Relaxed point defects in SbAsS3 (Pnma)

Each is one defect in a periodic cell, named by the atoms that it adds and removes. Nearby atoms may have rearranged, and its site needn't be the most stable one. Unless it was free, the lattice is the bulk crystal's, which may come from another functional.

One S vacancy (As12S35Sb12, charge +2), relaxed in r2SCAN+rVV10:
59
Lattice="0 -11.1304 0 -11.2779 0 0 0 0 -11.2988" pbc="T T T"
Sb -9.308 -6.579 -11.192
Sb -9.354 -2.765 -11.216
S -4.251 -10.19 -10.637
S -4.427 -6.609 -10.486
S -4.439 -2.632 -10.482
As -6.063 -8.191 -9.966
S -10.523 -4.66 -9.958
As -6.102 -1.081 -9.966
S -10.394 -0.838 -9.974
S -10.307 -8.519 -9.941
As -6.352 -4.631 -9.808
S -7.72 -6.449 -9.153
S -7.744 -2.82 -9.171
S -1.965 -10.208 -7.908
S -1.965 -6.501 -7.871
S -1.965 -2.792 -7.869
As -0.472 -8.355 -7.11
S -4.906 -8.346 -7.106
S -4.908 -4.656 -7.086
As -0.443 -4.651 -7.051
S -4.901 -0.965 -7.109
As -0.472 -0.96 -7.105
S -9.861 -10.199 -6.326
S -9.89 -6.475 -6.273
S -9.897 -2.793 -6.282
Sb -3.64 -10.218 -5.993
Sb -3.655 -6.508 -5.951
Sb -3.655 -2.8 -5.948
Sb -7.593 -8.319 -5.255
Sb -7.581 -0.919 -5.26
Sb -7.574 -4.621 -5.243
S -1.284 -8.357 -5.017
S -1.284 -4.636 -4.965
S -1.29 -0.917 -5.016
As -10.764 -10.186 -4.279
S -6.303 -10.18 -4.162
As -10.772 -6.458 -4.206
As -10.773 -2.779 -4.211
S -6.283 -6.47 -4.119
S -6.277 -2.763 -4.125
S -9.266 -8.33 -3.371
S -9.269 -4.625 -3.358
S -9.262 -0.932 -3.381
S -3.626 -8.272 -2.191
S -3.626 -0.999 -2.186
S -3.627 -4.629 -1.946
S -0.898 -10.179 -1.462
As -5.204 -10.186 -1.419
As -5.172 -6.418 -1.433
As -5.166 -2.805 -1.433
S -0.743 -6.487 -1.35
S -0.743 -2.769 -1.35
S -6.968 -8.381 -0.707
S -7.005 -4.637 -0.685
S -6.969 -0.885 -0.716
Sb -9.829 -10.236 -0.327
Sb -2.166 -8.302 -0.182
Sb -2.146 -0.933 -0.179
Sb -1.682 -4.633 -0.041

One S vacancy (As12S35Sb12, charge -2), loosely relaxed in r2SCAN+rVV10:
59
Lattice="0 -11.1304 0 -11.2779 0 0 0 0 -11.2988" pbc="T T T"
Sb -9.492 -6.5 -11.116
Sb -9.41 -2.691 -11.056
S -4.159 -10.152 -10.754
S -4.429 -6.288 -10.572
S -4.468 -2.655 -10.599
As -6.135 -4.725 -9.964
As -6.119 -1.091 -10.041
S -10.49 -4.578 -9.881
As -6.569 -8.328 -9.808
S -10.937 -1.126 -9.837
Sb -8.74 -9.977 -9.663
S -10.548 -8.275 -9.708
S -7.717 -6.476 -9.107
S -7.777 -2.398 -9.125
S -1.965 -6.569 -7.978
S -2.029 -2.678 -7.95
S -1.981 -10.329 -7.717
S -8.818 -10.226 -7.211
S -4.869 -8.459 -7.222
As -0.587 -1.082 -7.224
S -4.931 -1.011 -7.204
As -0.495 -4.987 -7.087
S -4.836 -4.663 -7.115
As -0.424 -8.844 -6.671
S -9.818 -2.852 -6.392
S -10.01 -6.487 -6.312
Sb -3.529 -6.513 -6.03
Sb -3.984 -10.303 -5.853
Sb -3.586 -2.842 -5.948
Sb -7.644 -1.1 -5.755
Sb -7.435 -8.313 -5.664
Sb -7.366 -4.756 -5.195
S -1.495 -4.705 -5.092
S -1.252 -1.019 -4.942
S -1.553 -8.432 -4.753
S -6.42 -10.245 -4.471
As -11.145 -10.026 -4.46
As -10.654 -2.523 -4.348
S -6.067 -6.615 -4.182
S -6.221 -2.839 -4.202
As -10.484 -6.46 -4.099
S -9.187 -0.841 -3.754
S -9.212 -8.372 -3.716
S -9.05 -4.833 -3.326
S -3.558 -4.399 -2.261
S -3.708 -0.946 -2.339
S -3.629 -8.017 -2.193
As -5.048 -2.728 -1.619
As -5.136 -10.359 -1.467
S -0.628 -2.66 -1.526
As -5.306 -6.581 -1.384
S -0.795 -10.085 -1.338
S -0.682 -6.39 -1.309
S -6.926 -0.736 -0.829
S -6.988 -8.231 -0.74
S -7.163 -4.566 -0.625
Sb -1.921 -4.505 -0.356
Sb -2.227 -8.397 -0.184
Sb -1.687 -0.892 -0.099

One Sb vacancy (As12S36Sb11, charge -3), loosely relaxed in r2SCAN+rVV10:
59
Lattice="0 -11.1304 0 -11.2779 0 0 0 0 -11.2988" pbc="T T T"
Sb -1.585 -8.325 -11.285
Sb -9.383 -6.618 -10.923
Sb -9.297 -2.729 -10.739
S -4.216 -10.15 -10.647
S -4.433 -6.357 -10.642
S -4.415 -2.874 -10.622
As -5.954 -4.665 -10.009
S -10.758 -8.417 -9.902
S -10.488 -4.7 -9.758
As -6.395 -8.487 -9.734
S -10.894 -0.973 -9.692
As -6.317 -0.794 -9.707
S -7.71 -10.239 -8.998
S -7.823 -6.843 -8.958
S -7.721 -2.498 -8.842
S -1.99 -10.181 -8.017
S -1.974 -2.684 -8.029
S -1.978 -6.674 -7.875
As -0.363 -1.067 -7.57
As -0.555 -8.395 -7.19
S -4.917 -0.972 -7.158
S -4.877 -8.393 -7.095
S -4.667 -4.653 -7.125
As -0.332 -4.709 -6.958
S -10.012 -2.831 -6.404
S -9.777 -10.204 -6.286
S -9.915 -6.388 -6.324
Sb -3.643 -10.259 -6.064
Sb -3.483 -2.76 -6
Sb -3.568 -6.544 -5.877
Sb -7.613 -8.332 -5.45
Sb -7.452 -4.585 -5.37
Sb -7.661 -0.922 -5.437
S -1.306 -8.486 -5.002
S -1.439 -4.626 -5.022
S -1.184 -0.854 -4.732
As -10.935 -10.228 -4.354
S -6.15 -6.437 -4.37
S -6.439 -10.199 -4.277
S -6.221 -2.727 -4.288
As -10.868 -2.549 -4.243
As -10.452 -6.394 -4.1
S -9.227 -1.08 -3.453
S -9.086 -8.117 -3.435
S -9.053 -4.653 -3.44
S -3.612 -4.755 -2.355
S -3.762 -1.121 -2.251
S -3.745 -8.185 -2.197
As -5.055 -6.426 -1.563
S -0.877 -10.216 -1.42
S -0.615 -6.519 -1.445
S -0.723 -2.778 -1.442
As -5.399 -2.504 -1.367
As -5.234 -9.905 -1.31
S -7.023 -8.493 -0.634
S -7.011 -0.885 -0.636
S -7.263 -4.585 -0.498
Sb -2.006 -4.646 -0.448
Sb -2.169 -0.913 -0.316

One Sb vacancy (As12S36Sb11, charge -2, atomic moments summing to 0.7 μB), loosely relaxed in r2SCAN+rVV10:
59
Lattice="0 -11.1304 0 -11.2779 0 0 0 0 -11.2988" pbc="T T T"
Sb -1.507 -8.388 -11.244
Sb -9.328 -6.629 -10.905
Sb -9.319 -2.757 -10.723
S -4.261 -10.173 -10.646
S -4.449 -6.418 -10.607
S -4.446 -2.87 -10.593
As -5.958 -4.703 -10.003
S -10.669 -8.458 -9.856
As -6.394 -8.55 -9.779
S -10.419 -4.738 -9.68
S -10.849 -0.975 -9.683
As -6.335 -0.833 -9.725
S -7.721 -10.264 -9.033
S -7.749 -6.899 -8.936
S -7.7 -2.502 -8.839
S -1.988 -2.63 -8.054
S -1.994 -10.161 -8.03
S -1.98 -6.637 -7.902
As -0.368 -1.055 -7.537
As -0.572 -8.377 -7.195
S -4.907 -8.344 -7.156
S -4.928 -0.936 -7.198
S -4.689 -4.612 -7.129
As -0.372 -4.702 -6.972
S -10.028 -2.804 -6.405
S -9.803 -10.162 -6.304
S -9.964 -6.358 -6.341
Sb -3.679 -10.215 -6.113
Sb -3.484 -2.732 -6.02
Sb -3.594 -6.518 -5.915
Sb -7.648 -8.296 -5.425
Sb -7.426 -4.554 -5.386
Sb -7.71 -0.881 -5.439
S -1.334 -8.458 -5.01
S -1.481 -4.596 -5.031
S -1.211 -0.829 -4.767
As -11 -10.205 -4.377
S -6.148 -6.416 -4.361
S -6.447 -10.168 -4.298
S -6.233 -2.681 -4.302
As -10.861 -2.54 -4.259
As -10.478 -6.342 -4.111
S -9.078 -4.588 -3.477
S -9.252 -1.048 -3.457
S -9.112 -8.051 -3.421
S -3.578 -4.812 -2.291
S -3.735 -8.224 -2.193
S -3.738 -1.135 -2.219
As -5.05 -6.459 -1.539
S -0.812 -10.276 -1.399
As -5.204 -9.913 -1.36
S -0.567 -6.551 -1.391
S -0.706 -2.819 -1.4
As -5.391 -2.521 -1.362
S -7.027 -8.517 -0.657
S -7.014 -0.942 -0.629
S -7.234 -4.627 -0.513
Sb -1.975 -4.7 -0.389
Sb -2.117 -0.952 -0.297

One As vacancy (As11S36Sb12, charge -3), relaxed in r2SCAN+rVV10:
59
Lattice="0 -11.1304 0 -11.2779 0 0 0 0 -11.2988" pbc="T T T"
Sb -9.301 -10.235 -11.153
Sb -9.259 -6.53 -11.139
Sb -9.253 -2.809 -11.119
S -4.278 -10.209 -10.555
S -4.281 -6.496 -10.634
S -4.271 -2.788 -10.638
S -10.483 -4.672 -9.954
S -10.492 -8.386 -9.943
As -6.108 -8.383 -9.876
As -6.122 -4.651 -9.859
S -10.498 -0.943 -9.939
As -6.101 -0.899 -9.876
S -7.635 -10.215 -9.172
S -7.656 -6.503 -9.147
S -7.655 -2.791 -9.137
S -2.116 -2.89 -8.064
S -2.125 -6.416 -8.049
S -1.934 -10.194 -7.939
As -0.793 -4.653 -7.256
S -4.939 -8.404 -7.13
S -5.066 -4.663 -7.06
S -4.924 -0.884 -7.135
As -0.326 -8.53 -6.954
As -0.308 -0.753 -6.945
S -10.061 -10.205 -6.484
S -9.854 -6.581 -6.224
S -9.848 -2.677 -6.219
Sb -3.595 -2.776 -6.06
Sb -3.563 -10.21 -6.026
Sb -3.612 -6.521 -6.047
Sb -7.641 -4.609 -5.327
S -1.524 -4.64 -5.153
Sb -7.784 -8.347 -5.077
Sb -7.795 -0.881 -5.069
S -1.4 -8.362 -5.01
S -1.426 -0.918 -5.022
As -10.757 -6.583 -4.165
S -6.377 -6.469 -4.192
S -6.369 -2.752 -4.197
As -10.736 -2.689 -4.149
S -6.441 -10.179 -3.93
S -9.309 -4.619 -3.386
S -9.405 -8.238 -3.224
S -9.409 -1.017 -3.212
S -3.575 -8.358 -2.188
S -3.57 -4.645 -2.198
S -3.58 -0.918 -2.196
S -0.699 -10.18 -1.495
As -5.108 -10.195 -1.407
As -5.104 -6.497 -1.439
S -0.729 -6.466 -1.387
As -5.108 -2.766 -1.437
S -0.738 -2.771 -1.388
S -6.922 -8.359 -0.713
S -6.947 -4.64 -0.704
S -6.917 -0.927 -0.711
Sb -1.905 -8.357 -0.251
Sb -1.916 -0.871 -0.259
Sb -1.994 -4.614 -0.202

One interstitial S atom (As12S37Sb12, charge -2), loosely relaxed in r2SCAN+rVV10:
61
Lattice="0 -11.1304 0 -11.2779 0 0 0 0 -11.2988" pbc="T T T"
Sb -9.983 -10.512 -10.949
Sb -9.143 -6.674 -10.949
S -3.829 -6.433 -10.93
S -4.081 -2.772 -10.811
S -4.164 -10.271 -10.726
Sb -8.948 -3.007 -10.7
S -0.424 -0.788 -9.976
As -5.742 -8.284 -9.855
As -6.042 -4.781 -9.855
S -10.615 -8.43 -9.77
S -10.429 -4.839 -9.83
As -6.596 -0.584 -9.629
S -8.877 -0.853 -9.068
S -7.293 -9.64 -8.963
S -7.425 -6.613 -9.014
S -7.376 -3.313 -8.785
S -2.032 -6.515 -7.803
S -2.097 -2.715 -7.826
S -2.163 -10.256 -7.725
As -0.687 -0.923 -7.16
As -0.419 -4.693 -7.053
As -0.532 -8.345 -7.03
S -4.87 -4.683 -7.032
S -4.935 -0.932 -6.971
S -4.87 -8.364 -6.936
S -9.871 -10.136 -6.386
S -10.029 -6.497 -6.401
S -9.89 -2.829 -6.378
Sb -3.613 -6.501 -5.808
Sb -3.695 -2.799 -5.847
Sb -3.712 -10.244 -5.715
Sb -7.671 -0.891 -5.489
Sb -7.568 -8.288 -5.415
Sb -7.669 -4.631 -5.408
S -1.301 -4.599 -4.983
S -1.359 -8.363 -4.938
S -1.297 -0.944 -4.939
As -10.706 -10.176 -4.298
S -6.462 -2.768 -4.293
As -10.811 -2.736 -4.284
S -6.451 -10.165 -4.237
As -10.754 -6.474 -4.181
S -6.332 -6.46 -4.208
S -9.234 -8.272 -3.459
S -9.255 -0.905 -3.507
S -9.256 -4.708 -3.442
S -3.998 -0.982 -2.639
S -3.474 -4.426 -2.484
S -3.552 -8.286 -2.428
S -0.731 -10.147 -1.731
As -4.963 -6.664 -1.562
As -4.968 -2.838 -1.56
S -0.53 -2.667 -1.595
S -0.577 -6.437 -1.526
As -5.284 -10.402 -1.4
S -6.691 -8.229 -0.645
Sb -2.049 -0.9 -0.63
S -7 -0.697 -0.61
Sb -1.971 -8.271 -0.459
S -7.155 -4.687 -0.534
Sb -1.908 -4.509 -0.492

One interstitial Sb atom (As12S36Sb13, charge +5), relaxed in r2SCAN+rVV10:
61
Lattice="0 -11.1304 0 -11.2779 0 0 0 0 -11.2988" pbc="T T T"
Sb -9.038 -10.201 -11.18
Sb -9.037 -6.555 -11.201
S -4.19 -2.796 -10.692
S -4.267 -10.294 -10.567
S -4.283 -6.429 -10.571
S -10.539 -4.638 -10.302
S -10.542 -0.965 -10.281
S -10.397 -8.367 -9.996
As -5.874 -4.826 -9.954
As -5.863 -0.786 -9.955
As -6.223 -8.362 -9.827
S -7.838 -2.796 -9.17
S -7.601 -10.222 -9.107
S -7.602 -6.507 -9.117
Sb -10.217 -2.802 -8.567
S -2.177 -10.431 -7.853
S -2.163 -6.268 -7.871
S -2.437 -2.781 -7.735
S -4.911 -8.364 -7.107
As -0.978 -4.554 -7.074
As -0.978 -1.011 -7.075
S -5.179 -4.651 -6.958
As -0.193 -8.331 -6.926
S -5.168 -0.928 -6.943
S -9.999 -10.13 -6.316
S -10.033 -6.524 -6.328
S -9.576 -2.741 -6.091
Sb -3.783 -10.221 -5.882
Sb -3.796 -6.475 -5.905
Sb -4.095 -2.792 -5.675
Sb -7.569 -8.334 -5.197
Sb -7.671 -4.689 -5.206
Sb -7.65 -0.832 -5.248
S -1.314 -8.322 -4.967
S -1.435 -4.551 -4.899
S -1.438 -1.001 -4.905
As -10.831 -10.138 -4.181
As -10.872 -6.496 -4.188
S -6.476 -2.753 -4.093
As -10.832 -2.743 -4.135
S -6.351 -10.146 -4.004
S -6.332 -6.512 -4.028
S -9.363 -8.328 -3.36
S -9.363 -4.684 -3.277
S -9.351 -0.855 -3.312
S -3.591 -4.773 -2.34
S -3.608 -0.804 -2.307
S -3.478 -8.364 -2.081
S -0.762 -2.756 -1.713
S -0.637 -10.154 -1.474
As -4.945 -10.116 -1.496
As -4.932 -6.579 -1.518
S -0.636 -6.521 -1.483
As -5.033 -2.779 -1.467
S -7.044 -8.353 -0.668
S -6.892 -4.658 -0.741
S -6.884 -0.937 -0.739
Sb -1.895 -4.605 -0.428
Sb -1.883 -0.923 -0.404
Sb -8.741 -2.818 -0.254
Sb -1.479 -8.335 -0.031

One interstitial Sb atom (As12S36Sb13, charge +3), loosely relaxed in r2SCAN+rVV10:
61
Lattice="0 -11.1304 0 -11.2779 0 0 0 0 -11.2988" pbc="T T T"
Sb -9.468 -10.214 -11.056
Sb -9.446 -6.499 -11.117
Sb -9.448 -2.783 -11.069
S -4.277 -10.022 -10.694
S -4.294 -2.945 -10.704
S -4.454 -6.482 -10.583
S -10.783 -0.939 -9.975
S -10.664 -8.339 -9.908
As -6.201 -8.252 -9.887
As -6.209 -4.713 -9.894
S -10.651 -4.648 -9.918
As -6.533 -0.911 -9.776
S -7.852 -10.262 -9.073
S -7.748 -6.489 -9.146
S -7.843 -2.699 -9.08
Sb -3.414 -0.936 -8.97
S -1.968 -10.242 -7.77
S -1.947 -6.528 -7.785
S -1.962 -2.762 -7.779
S -4.792 -8.401 -6.973
As -0.4 -8.217 -6.996
As -0.402 -4.817 -7.003
S -4.768 -4.659 -6.979
As -0.201 -0.944 -6.986
S -4.853 -0.966 -6.908
S -9.977 -6.507 -6.392
S -9.847 -10.208 -6.303
S -9.848 -2.793 -6.313
Sb -3.605 -6.53 -5.76
Sb -3.476 -10.153 -5.713
Sb -3.458 -2.903 -5.718
Sb -7.333 -8.334 -5.454
Sb -7.337 -4.624 -5.468
Sb -7.717 -0.91 -5.365
S -1.331 -4.63 -4.953
S -1.315 -8.395 -4.932
S -1.134 -0.933 -4.902
S -6.301 -2.75 -4.267
As -10.725 -10.176 -4.205
S -6.325 -10.209 -4.23
S -6.186 -6.472 -4.227
As -10.696 -2.795 -4.202
As -10.522 -6.489 -4.116
S -9.109 -8.26 -3.512
S -9.105 -4.725 -3.521
S -9.218 -0.956 -3.38
S -3.77 -0.929 -2.358
S -3.736 -8.272 -2.289
S -3.732 -4.68 -2.287
S -0.791 -10.124 -1.593
S -0.737 -6.46 -1.575
S -0.782 -2.795 -1.594
As -5.236 -6.482 -1.463
As -5.24 -2.786 -1.465
As -5.256 -10.169 -1.438
S -7.037 -8.363 -0.672
S -7.056 -4.609 -0.671
S -7.026 -0.904 -0.653
Sb -2.012 -0.895 -0.574
Sb -2.029 -8.286 -0.391
Sb -2.018 -4.628 -0.392

One interstitial Sb atom (As12S36Sb13, charge +2, atomic moments summing to 0.5 μB), loosely relaxed in r2SCAN+rVV10:
61
Lattice="0 -11.1304 0 -11.2779 0 0 0 0 -11.2988" pbc="T T T"
Sb -9.441 -10.203 -11.08
Sb -9.39 -6.511 -11.145
Sb -9.431 -2.812 -11.127
S -4.229 -9.993 -10.713
S -4.218 -2.972 -10.687
S -4.485 -6.49 -10.562
S -10.813 -0.961 -10.05
S -10.603 -8.342 -9.895
As -6.166 -8.223 -9.925
S -10.595 -4.668 -9.927
As -6.231 -4.715 -9.891
As -6.531 -0.916 -9.736
Sb -3.299 -0.94 -9.159
S -7.884 -10.319 -9.073
S -7.728 -6.485 -9.139
S -7.877 -2.691 -9.094
S -1.959 -6.585 -7.809
S -2.019 -2.727 -7.763
S -2.026 -10.215 -7.738
S -4.884 -8.402 -6.988
As -0.407 -8.271 -7.016
As -0.379 -4.832 -6.999
S -4.804 -4.653 -6.993
As -0.348 -0.941 -7.014
S -4.909 -0.961 -6.752
S -9.98 -6.481 -6.404
S -9.835 -10.208 -6.317
S -9.871 -2.799 -6.339
Sb -3.63 -6.517 -5.827
Sb -3.61 -10.204 -5.703
Sb -3.541 -2.848 -5.699
Sb -7.403 -8.307 -5.447
Sb -7.434 -4.619 -5.372
Sb -7.694 -0.918 -5.308
S -1.309 -4.658 -4.964
S -1.232 -8.382 -4.918
S -1.222 -0.919 -4.928
As -10.727 -10.112 -4.239
S -6.405 -10.143 -4.167
S -6.205 -6.469 -4.201
As -10.701 -2.794 -4.225
S -6.32 -2.776 -4.18
As -10.64 -6.485 -4.13
S -9.177 -8.245 -3.493
S -9.182 -4.698 -3.459
S -9.247 -1.007 -3.353
S -3.694 -8.23 -2.287
S -3.69 -4.725 -2.27
S -3.746 -0.928 -2.338
S -0.706 -10.012 -1.615
S -0.632 -6.465 -1.572
S -0.695 -2.908 -1.612
As -5.191 -6.475 -1.494
As -5.212 -10.188 -1.44
As -5.19 -2.743 -1.437
S -7.049 -8.381 -0.683
S -7.062 -4.589 -0.666
S -6.95 -0.909 -0.655
Sb -1.828 -0.896 -0.581
Sb -1.981 -8.271 -0.391
Sb -1.954 -4.667 -0.39

One interstitial As atom (As13S36Sb12, charge +5), loosely relaxed in r2SCAN+rVV10:
61
Lattice="0 -11.1304 0 -11.2779 0 0 0 0 -11.2988" pbc="T T T"
Sb -9.417 -10.218 -11.069
Sb -9.523 -2.856 -11.15
Sb -9.372 -6.515 -10.97
S -4.371 -10.146 -10.62
S -4.266 -2.824 -10.618
S -4.429 -6.529 -10.547
As -6.565 -1.005 -10.053
S -10.698 -0.978 -9.967
As -6.008 -8.308 -9.896
S -10.691 -4.683 -9.864
S -10.54 -8.377 -9.773
As -6.248 -4.66 -9.828
S -7.807 -2.771 -9.164
S -7.761 -10.428 -9.134
S -7.689 -6.395 -9.063
As -3.214 -0.925 -8.845
S -2.014 -10.239 -7.91
S -2.019 -2.715 -7.919
S -2.009 -6.495 -7.806
S -4.862 -0.954 -7.302
S -4.834 -8.341 -6.992
As -0.489 -8.206 -7.008
As -0.475 -4.807 -7.013
S -4.832 -4.663 -6.985
As -0.101 -0.911 -7.01
S -10.096 -6.502 -6.379
S -9.895 -10.187 -6.324
S -9.868 -2.76 -6.323
Sb -3.478 -10.13 -5.856
Sb -3.49 -2.852 -5.867
Sb -3.633 -6.501 -5.756
Sb -7.336 -8.294 -5.427
Sb -7.326 -4.616 -5.446
Sb -7.672 -0.891 -5.317
S -1.488 -8.451 -4.982
S -1.467 -4.528 -5.001
S -1.132 -0.908 -4.951
As -10.792 -10.226 -4.209
S -6.322 -10.187 -4.212
S -6.185 -6.442 -4.169
As -10.762 -2.741 -4.223
S -6.315 -2.718 -4.222
As -10.532 -6.478 -4.059
S -9.146 -8.228 -3.518
S -9.153 -4.72 -3.522
S -9.291 -0.907 -3.391
S -3.704 -8.552 -2.267
S -3.626 -0.929 -2.26
S -3.666 -4.439 -2.206
S -0.931 -6.486 -1.551
As -5.095 -10.22 -1.497
S -0.671 -10.149 -1.494
S -0.688 -2.796 -1.508
As -4.989 -2.721 -1.442
As -5.473 -6.46 -1.318
S -7.309 -0.982 -0.809
S -6.969 -8.304 -0.678
S -6.993 -4.677 -0.692
Sb -1.813 -0.901 -0.371
Sb -2.075 -8.358 -0.343
Sb -1.987 -4.613 -0.285

One interstitial As atom (As13S36Sb12, charge +3), loosely relaxed in r2SCAN+rVV10:
61
Lattice="0 -11.1304 0 -11.2779 0 0 0 0 -11.2988" pbc="T T T"
Sb -9.437 -10.204 -10.981
Sb -9.399 -6.496 -11.037
Sb -9.427 -2.789 -11.003
S -4.309 -10.096 -10.691
S -4.318 -2.867 -10.706
S -4.411 -6.479 -10.608
As -6.166 -8.286 -9.885
S -10.654 -4.655 -9.868
As -6.184 -4.67 -9.892
S -10.732 -0.937 -9.882
S -10.658 -8.327 -9.848
As -6.419 -0.911 -9.832
S -7.778 -10.246 -9.055
S -7.703 -6.477 -9.102
S -7.777 -2.711 -9.067
As -3.283 -0.948 -8.748
S -2.036 -10.31 -7.821
S -1.995 -6.528 -7.784
S -2.023 -2.709 -7.826
S -4.805 -0.983 -7.054
S -4.788 -8.393 -6.958
As -0.45 -8.209 -7.011
As -0.449 -4.835 -7.015
S -4.771 -4.672 -6.973
As -0.165 -0.946 -6.989
S -10.058 -6.522 -6.446
S -9.899 -10.209 -6.327
S -9.892 -2.796 -6.337
Sb -3.474 -10.153 -5.709
Sb -3.615 -6.532 -5.707
Sb -3.479 -2.904 -5.721
Sb -7.299 -4.626 -5.552
Sb -7.304 -8.328 -5.518
Sb -7.742 -0.903 -5.438
S -1.405 -8.432 -4.956
S -1.397 -4.608 -4.974
S -1.142 -0.935 -4.895
S -6.344 -10.228 -4.293
S -6.204 -6.463 -4.253
S -6.312 -2.724 -4.349
As -10.762 -10.215 -4.202
As -10.729 -2.79 -4.204
As -10.518 -6.494 -4.11
S -9.118 -8.251 -3.57
S -9.113 -4.736 -3.588
S -9.231 -0.954 -3.431
S -3.727 -8.285 -2.296
S -3.725 -4.66 -2.294
S -3.753 -0.917 -2.333
S -0.773 -10.152 -1.549
S -0.733 -6.455 -1.542
As -5.23 -2.78 -1.458
S -0.768 -2.754 -1.548
As -5.241 -10.179 -1.436
As -5.22 -6.482 -1.444
S -7.039 -8.349 -0.652
S -7.056 -4.612 -0.658
S -7.066 -0.902 -0.674
Sb -2.05 -0.886 -0.489
Sb -2.025 -8.297 -0.396
Sb -2.018 -4.605 -0.394

One interstitial As atom (As13S36Sb12, charge +4, atomic moments summing to 0.7 μB), loosely relaxed in r2SCAN+rVV10:
61
Lattice="0 -11.1304 0 -11.2779 0 0 0 0 -11.2988" pbc="T T T"
Sb -9.478 -2.829 -11.106
Sb -9.402 -10.224 -11.048
Sb -9.398 -6.513 -10.991
S -4.364 -10.134 -10.646
S -4.413 -6.526 -10.554
S -4.272 -2.851 -10.638
S -10.7 -0.967 -9.958
As -6.518 -0.97 -9.969
As -6.054 -8.32 -9.896
S -10.687 -4.677 -9.869
S -10.595 -8.367 -9.812
As -6.252 -4.662 -9.825
S -7.772 -10.35 -9.096
S -7.701 -6.433 -9.08
S -7.816 -2.781 -9.124
As -3.247 -0.935 -8.834
S -2.019 -10.257 -7.885
S -2.025 -2.698 -7.882
S -2.005 -6.502 -7.795
S -4.828 -0.956 -7.21
S -4.814 -8.357 -6.982
As -0.474 -8.21 -7.016
As -0.464 -4.812 -7.017
S -4.814 -4.651 -6.986
As -0.137 -0.91 -7.012
S -10.088 -6.498 -6.4
S -9.899 -10.184 -6.33
S -9.885 -2.773 -6.33
Sb -3.462 -10.126 -5.814
Sb -3.633 -6.499 -5.754
Sb -3.492 -2.861 -5.817
Sb -7.327 -8.288 -5.466
Sb -7.319 -4.624 -5.486
Sb -7.705 -0.889 -5.377
S -1.458 -8.427 -4.975
S -1.434 -4.555 -4.986
S -1.143 -0.909 -4.942
S -6.336 -10.19 -4.251
S -6.322 -2.717 -4.275
As -10.782 -10.227 -4.21
S -6.183 -6.441 -4.184
As -10.756 -2.747 -4.22
As -10.526 -6.477 -4.075
S -9.137 -8.236 -3.539
S -9.146 -4.711 -3.547
S -9.265 -0.914 -3.403
S -3.71 -8.473 -2.276
S -3.65 -0.934 -2.284
S -3.688 -4.532 -2.216
As -5.13 -10.18 -1.493
S -0.698 -10.164 -1.523
S -0.854 -6.486 -1.534
S -0.711 -2.799 -1.519
As -5.052 -2.763 -1.445
As -5.387 -6.456 -1.33
S -6.984 -8.313 -0.668
S -6.999 -4.676 -0.672
S -7.258 -0.959 -0.738
Sb -2.053 -8.352 -0.354
Sb -1.892 -0.909 -0.421
Sb -1.992 -4.62 -0.296

S in place of one Sb atom (As12S37Sb11, charge +1), loosely relaxed in r2SCAN+rVV10:
60
Lattice="0 -11.1304 0 -11.2779 0 0 0 0 -11.2988" pbc="T T T"
Sb -9.166 -6.552 -11.151
Sb -9.173 -2.752 -11.161
S -4.297 -10.189 -10.653
S -4.414 -6.491 -10.569
S -4.409 -2.78 -10.575
S -9.268 -10.221 -10.353
S -10.443 -4.637 -10
S -10.493 -8.617 -9.866
As -6.054 -8.239 -9.916
As -6.059 -1.033 -9.916
S -10.491 -0.702 -9.873
As -6.274 -4.638 -9.842
S -7.687 -6.553 -9.088
S -7.688 -2.705 -9.104
S -7.777 -10.215 -8.95
S -2.006 -10.215 -7.895
S -2.007 -6.511 -7.915
S -2.01 -2.791 -7.91
S -4.927 -8.381 -7.123
As -0.501 -8.364 -7.078
S -4.936 -4.668 -7.132
As -0.512 -4.654 -7.1
S -4.926 -0.954 -7.122
As -0.506 -0.94 -7.073
S -9.957 -10.205 -6.324
S -9.941 -6.496 -6.334
S -9.94 -2.788 -6.328
Sb -3.654 -10.229 -5.981
Sb -3.667 -6.519 -5.988
Sb -3.67 -2.812 -5.984
Sb -7.633 -8.333 -5.365
Sb -7.633 -0.909 -5.369
Sb -7.602 -4.624 -5.339
S -1.338 -8.361 -4.986
S -1.348 -4.647 -5.02
S -1.344 -0.927 -4.984
As -10.794 -10.19 -4.232
S -6.372 -10.185 -4.219
As -10.768 -6.487 -4.243
S -6.34 -6.489 -4.22
As -10.764 -2.762 -4.236
S -6.342 -2.752 -4.224
S -9.276 -8.333 -3.434
S -9.266 -4.634 -3.418
S -9.272 -0.937 -3.434
S -3.652 -8.163 -2.232
S -3.66 -1.076 -2.229
S -3.538 -4.621 -2.105
S -0.879 -10.175 -1.525
As -5.067 -6.471 -1.472
As -5.052 -2.803 -1.476
As -5.327 -10.215 -1.365
S -0.642 -6.461 -1.384
S -0.657 -2.723 -1.364
S -6.953 -8.39 -0.702
S -6.943 -0.855 -0.703
S -7.251 -4.644 -0.613
Sb -2.019 -8.327 -0.325
Sb -2.039 -0.86 -0.304
Sb -1.751 -4.6 -0.161
